Relaxed structures from a DFT study of the gas-phase protolysis Ir(C2H4)2Cp + HCl → Ir(C2H4)2Cl + CpH

They can include metastable forms and fragments. Learned potentials proposed many of the starting structures.

The reactants' complex (9 C, 1 Cl, 14 H and 1 Ir atoms, singlet), relaxed in ωB97X-D3(BJ):
25
pbc="F F F"
Ir -0.208 -0.077 0.065
C -0.909 -1.721 -1.042
H -1.838 -1.55 -1.594
H -0.923 -2.641 -0.447
C 0.331 -1.264 -1.597
H 0.327 -0.753 -2.566
H 1.245 -1.841 -1.417
C -0.57 1.515 -1.28
H -0.175 2.467 -0.908
H -0.312 1.319 -2.326
C -1.807 1.015 -0.757
H -2.471 0.443 -1.413
H -2.343 1.596 0.002
C 0.565 -1.25 1.765
H 0.65 -2.336 1.749
C -0.576 -0.501 2.215
H -1.505 -0.91 2.608
C -0.25 0.886 2.065
H -0.899 1.725 2.311
C 1.1 0.988 1.586
H 1.638 1.912 1.374
C 1.605 -0.327 1.407
H 2.597 -0.584 1.037
Cl 2.935 1.164 -1.649
H 1.793 0.724 -1.189
